Relaxed crystal structures

Zr10MnSb5 (I422), relaxed in r2SCAN:
{"group": "I422", "cell": {"a": 11.192, "c": 5.578}, "sites": [["Zr", "4c", 0, 0.5, 0], ["Zr", "16k", 0.0773, 0.2176, 0.7571], ["Mn", "2a", 0, 0, 0], ["Sb", "2b", 0, 0, 0.5], ["Sb", "8j", 0.3369, 0.8369, 0.25]]}

Ca8Sb4H2IBr (I422), relaxed in r2SCAN:
{"group": "I422", "cell": {"a": 8.814, "c": 13.178}, "sites": [["H", "4c", 0, 0.5, 0], ["Ca", "16k", 0.1407, 0.6444, 0.1207], ["Br", "2a", 0, 0, 0], ["I", "2b", 0, 0, 0.5], ["Sb", "8j", 0.3431, 0.8431, 0.25]]}

Ca8Sb5O2I (I422), relaxed in r2SCAN:
{"group": "I422", "cell": {"a": 7.92, "c": 14.893}, "sites": [["O", "4c", 0, 0.5, 0], ["Ca", "16k", 0.1369, 0.6658, 0.1017], ["Sb", "2a", 0, 0, 0], ["I", "2b", 0, 0, 0.5], ["Sb", "8j", 0.368, 0.868, 0.25]]}

RhPdCu2Sn8Sb4 (I4/mmm), relaxed in r2SCAN:
{"group": "I4/mmm", "cell": {"a": 6.326, "c": 19.145}, "sites": [["Rh", "2a", 0, 0, 0], ["Pd", "2b", 0, 0, 0.5], ["Cu", "4c", 0, 0.5, 0], ["Sn", "16m", 0.2488, 0.2488, 0.0893], ["Sb", "8f", 0.25, 0.25, 0.25]]}

HfZrCu2Sn8Sb4 (I4/mmm), relaxed in r2SCAN:
{"group": "I4/mmm", "cell": {"a": 6.195, "c": 20.591}, "sites": [["Hf", "2a", 0, 0, 0], ["Zr", "2b", 0, 0, 0.5], ["Cu", "4c", 0, 0.5, 0], ["Sn", "16m", 0.2493, 0.2493, 0.1009], ["Sb", "8f", 0.25, 0.25, 0.25]]}

HfZrCo2Si8Sb4 (I422), relaxed in r2SCAN:
{"group": "I422", "cell": {"a": 5.851, "c": 17.844}, "sites": [["Co", "4c", 0, 0.5, 0], ["Si", "16k", 0.1639, 0.6687, 0.0974], ["Hf", "2a", 0, 0, 0], ["Zr", "2b", 0, 0, 0.5], ["Sb", "8j", 0.2094, 0.7094, 0.25]]}

Ta8CoSiSb4H2 (I422), relaxed in r2SCAN:
{"group": "I422", "cell": {"a": 6.414, "c": 13.576}, "sites": [["H", "4c", 0, 0.5, 0], ["Ta", "16k", 0.1675, 0.6731, 0.0832], ["Co", "2a", 0, 0, 0], ["Si", "2b", 0, 0, 0.5], ["Sb", "8j", 0.3415, 0.8415, 0.25]]}

Ta8GeSiSb4N2 (I422), relaxed in r2SCAN:
{"group": "I422", "cell": {"a": 6.805, "c": 13.442}, "sites": [["N", "4c", 0, 0.5, 0], ["Ta", "16k", 0.1774, 0.6684, 0.0795], ["Ge", "2a", 0, 0, 0], ["Si", "2b", 0, 0, 0.5], ["Sb", "8j", 0.342, 0.842, 0.25]]}

Ta8Si4BiSb3 (I422), relaxed in r2SCAN:
{"group": "I422", "cell": {"a": 6.579, "c": 15.722}, "sites": [["Sb", "4c", 0, 0.5, 0], ["Ta", "16k", 0.1319, 0.7224, 0.1432], ["Sb", "2a", 0, 0, 0], ["Bi", "2b", 0, 0, 0.5], ["Si", "8j", 0.3722, 0.8722, 0.25]]}

HfZrCo2Al8Sb4 (I4/mmm), relaxed in r2SCAN:
{"group": "I4/mmm", "cell": {"a": 5.953, "c": 18.216}, "sites": [["Hf", "2a", 0, 0, 0], ["Zr", "2b", 0, 0, 0.5], ["Co", "4c", 0, 0.5, 0], ["Al", "16m", 0.2492, 0.2492, 0.0972], ["Sb", "8f", 0.25, 0.25, 0.25]]}

HfZrCo2Al8Sb4 (I4/mmm), no spin, relaxed in r2SCAN:
{"group": "I4/mmm", "cell": {"a": 5.947, "c": 18.086}, "sites": [["Hf", "2a", 0, 0, 0], ["Zr", "2b", 0, 0, 0.5], ["Co", "4c", 0, 0.5, 0], ["Al", "16m", 0.2495, 0.2495, 0.0954], ["Sb", "8f", 0.25, 0.25, 0.25]]}

Ta8SiBSb4H2 (I422), relaxed in r2SCAN:
{"group": "I422", "cell": {"a": 6.118, "c": 14.263}, "sites": [["H", "4c", 0, 0.5, 0], ["Ta", "16k", 0.1625, 0.6858, 0.084], ["B", "2a", 0, 0, 0], ["Si", "2b", 0, 0, 0.5], ["Sb", "8j", 0.3362, 0.8362, 0.25]]}

Ti10SiSb5 (I422), relaxed in r2SCAN:
{"group": "I422", "cell": {"a": 10.443, "c": 5.264}, "sites": [["Ti", "4c", 0, 0.5, 0], ["Ti", "16k", 0.0747, 0.2181, 0.765], ["Si", "2a", 0, 0, 0], ["Sb", "2b", 0, 0, 0.5], ["Sb", "8j", 0.3363, 0.8363, 0.25]]}
